Relaxed structures: P42/mnm ZnF2(100) on P42/mnm MgSb2O6(100)

3 cells of ZnF2(100) on 1 of MgSb2O6(100), with [010] along [010]; the film is strained by −0.7% and −1.5% in the plane and +1.6% along its normal. The learned potential PET-MAD placed the film on the substrate, for up to three pairs of terminations. DFT then relaxed up to 6 Å on each side of the interface, with the rest of the substrate held and the rest of the film rigid, and the same atoms of each slab alone.

The interface (48 F, 8 Mg, 48 O, 16 Sb and 24 Zn atoms), relaxed in r2SCAN+rVV10:
144
Lattice="4.6503 0 0 0 9.2538 0 0 0 51.2" pbc="T T F"
O 2.917 2.961 6.87
O 2.921 6.292 6.87
O 3.145 0 7
Mg 2.368 4.627 7.844
Sb 2.409 1.557 7.978
Sb 2.41 7.695 7.978
O 1.311 0 8.704
O 1.269 3.017 8.815
O 1.268 6.237 8.814
O 3.696 4.627 9.421
O 3.679 1.556 9.455
O 3.677 7.698 9.456
Mg 0.024 0 10.333
Sb 4.636 3.082 10.306
Sb 4.635 6.173 10.305
O 0.942 1.589 11.216
O 0.886 4.628 11.183
O 0.942 7.665 11.216
O 3.256 3.043 11.733
O 3.256 6.211 11.735
O 3.221 0.001 11.771
Sb 2.325 1.55 12.649
Mg 2.325 4.627 12.649
Sb 2.325 7.703 12.649
O 1.437 0 13.537
O 1.404 3.041 13.57
O 1.404 6.212 13.57
O 3.729 1.585 14.053
O 3.762 4.627 14.086
O 3.729 7.668 14.053
Mg 0 0 14.974
Sb 0 3.076 14.974
Sb 0 6.177 14.974
O 0.921 1.585 15.895
O 0.888 4.627 15.863
O 0.921 7.668 15.895
O 3.213 0 16.411
O 3.246 3.041 16.378
O 3.246 6.212 16.378
Sb 2.325 1.55 17.299
Mg 2.325 4.627 17.299
Sb 2.325 7.703 17.299
O 1.437 0 18.188
O 1.404 3.041 18.22
O 1.404 6.212 18.22
O 3.729 1.585 18.704
O 3.762 4.627 18.736
O 3.729 7.668 18.704
Mg 0 0 19.625
Sb 0 3.076 19.625
Sb 0 6.177 19.625
O 0.931 1.588 20.54
O 0.893 4.627 20.502
O 0.931 7.666 20.539
O 3.262 3.029 21.04
O 3.262 6.225 21.04
O 3.218 0 21.088
Mg 2.351 4.627 21.932
Sb 2.313 1.545 21.963
Sb 2.313 7.709 21.963
O 1.398 0 22.844
O 1.387 3.063 22.833
O 1.388 6.192 22.833
O 3.659 1.611 23.408
O 3.763 4.627 23.442
O 3.659 7.644 23.407
Sb 0.042 3.063 24.263
Sb 0.042 6.192 24.263
Mg 4.609 0.001 24.397
O 0.832 1.639 25.232
O 0.894 4.628 25.195
O 0.832 7.616 25.231
F 3.253 3.147 25.709
F 3.252 6.108 25.708
F 3.167 0.001 25.777
Zn 2.134 1.517 26.644
Zn 2.134 7.738 26.644
Zn 2.123 4.628 26.738
F 1.266 0.001 27.67
F 1.321 3.084 27.688
F 1.322 6.172 27.688
F 3.622 4.628 28.046
F 3.572 1.566 28.055
F 3.572 7.691 28.055
Zn 4.443 0.001 29.016
Zn 4.475 3.076 29.047
Zn 4.475 6.18 29.047
F 0.7 1.535 29.998
F 0.708 4.628 29.995
F 0.7 7.721 29.998
F 3.034 0.001 30.443
F 3.036 3.087 30.446
F 3.036 6.168 30.446
Zn 2.135 1.543 31.403
Zn 2.135 4.627 31.403
Zn 2.135 7.712 31.403
F 1.226 0.004 32.355
F 1.226 3.089 32.355
F 1.226 6.174 32.355
F 3.548 1.548 32.835
F 3.548 4.632 32.835
F 3.548 7.717 32.835
Zn 4.457 0.001 33.783
Zn 4.457 3.086 33.783
Zn 4.457 6.17 33.783
F 0.716 1.538 34.734
F 0.716 4.622 34.734
F 0.716 7.707 34.734
F 3.039 3.08 35.21
F 3.039 6.164 35.21
F 3.039 9.249 35.21
Zn 2.135 1.543 36.163
Zn 2.135 4.627 36.163
Zn 2.135 7.712 36.163
F 1.226 0.004 37.115
F 1.226 3.089 37.115
F 1.226 6.174 37.115
F 3.548 1.548 37.595
F 3.548 4.632 37.595
F 3.548 7.717 37.595
Zn 4.457 0.001 38.543
Zn 4.457 3.086 38.543
Zn 4.457 6.17 38.543
F 0.749 1.542 39.458
F 0.749 4.626 39.458
F 0.749 7.711 39.458
F 3.077 -0.001 40.014
F 3.077 3.084 40.014
F 3.077 6.169 40.014
Zn 2.125 1.542 40.924
Zn 2.125 4.627 40.924
Zn 2.125 7.712 40.924
F 1.135 0 41.801
F 1.135 3.084 41.801
F 1.135 6.169 41.801
F 3.407 1.543 42.458
F 3.407 4.627 42.458
F 3.407 7.712 42.458
Zn 4.489 3.083 43.325
Zn 4.489 6.168 43.325
Zn 4.489 9.252 43.325
F 0.439 1.54 44.31
F 0.439 4.625 44.31
F 0.439 7.71 44.31

The strained slab of P42/mnm ZnF2(100) alone (48 F and 24 Zn atoms), relaxed in r2SCAN+rVV10:
72
Lattice="4.6503 0 0 0 9.2538 0 0 0 32" pbc="T T F"
F 2.765 0.001 6.66
F 2.762 3.086 6.659
F 2.762 6.17 6.659
Zn 2.173 1.544 7.65
Zn 2.174 7.712 7.649
Zn 2.174 4.628 7.651
F 1.095 0 8.519
F 1.099 3.085 8.524
F 1.097 6.17 8.522
F 3.474 1.542 9.169
F 3.474 4.629 9.172
F 3.477 7.713 9.168
Zn 4.461 0.002 10.054
Zn 4.46 3.087 10.053
Zn 4.461 6.172 10.054
F 0.763 1.545 10.964
F 0.762 4.627 10.965
F 0.763 7.713 10.966
F 3.084 0.002 11.519
F 3.082 3.087 11.518
F 3.084 6.172 11.52
Zn 2.143 1.545 12.435
Zn 2.143 4.629 12.435
Zn 2.143 7.714 12.435
F 1.234 0.006 13.387
F 1.234 3.091 13.387
F 1.234 6.175 13.387
F 3.556 1.55 13.867
F 3.556 4.634 13.867
F 3.556 7.719 13.867
Zn 4.466 0.003 14.815
Zn 4.466 3.087 14.815
Zn 4.466 6.172 14.815
F 0.724 1.54 15.766
F 0.724 4.624 15.766
F 0.724 7.709 15.766
F 3.048 3.082 16.241
F 3.048 6.166 16.241
F 3.048 9.251 16.241
Zn 2.143 1.545 17.195
Zn 2.143 4.629 17.195
Zn 2.143 7.714 17.195
F 1.234 0.006 18.146
F 1.234 3.091 18.146
F 1.234 6.175 18.146
F 3.556 1.55 18.626
F 3.556 4.634 18.626
F 3.556 7.719 18.626
Zn 4.466 0.003 19.575
Zn 4.466 3.087 19.575
Zn 4.466 6.172 19.575
F 0.757 1.543 20.49
F 0.757 4.628 20.49
F 0.757 7.713 20.49
F 3.085 0.001 21.046
F 3.085 3.086 21.046
F 3.085 6.17 21.046
Zn 2.133 1.544 21.956
Zn 2.133 4.629 21.956
Zn 2.133 7.713 21.956
F 1.144 0.002 22.833
F 1.144 3.086 22.833
F 1.144 6.171 22.833
F 3.415 1.544 23.49
F 3.415 4.629 23.49
F 3.415 7.713 23.49
Zn 4.497 0 24.357
Zn 4.497 3.085 24.357
Zn 4.497 6.169 24.357
F 0.448 1.542 25.341
F 0.448 4.627 25.341
F 0.448 7.711 25.341
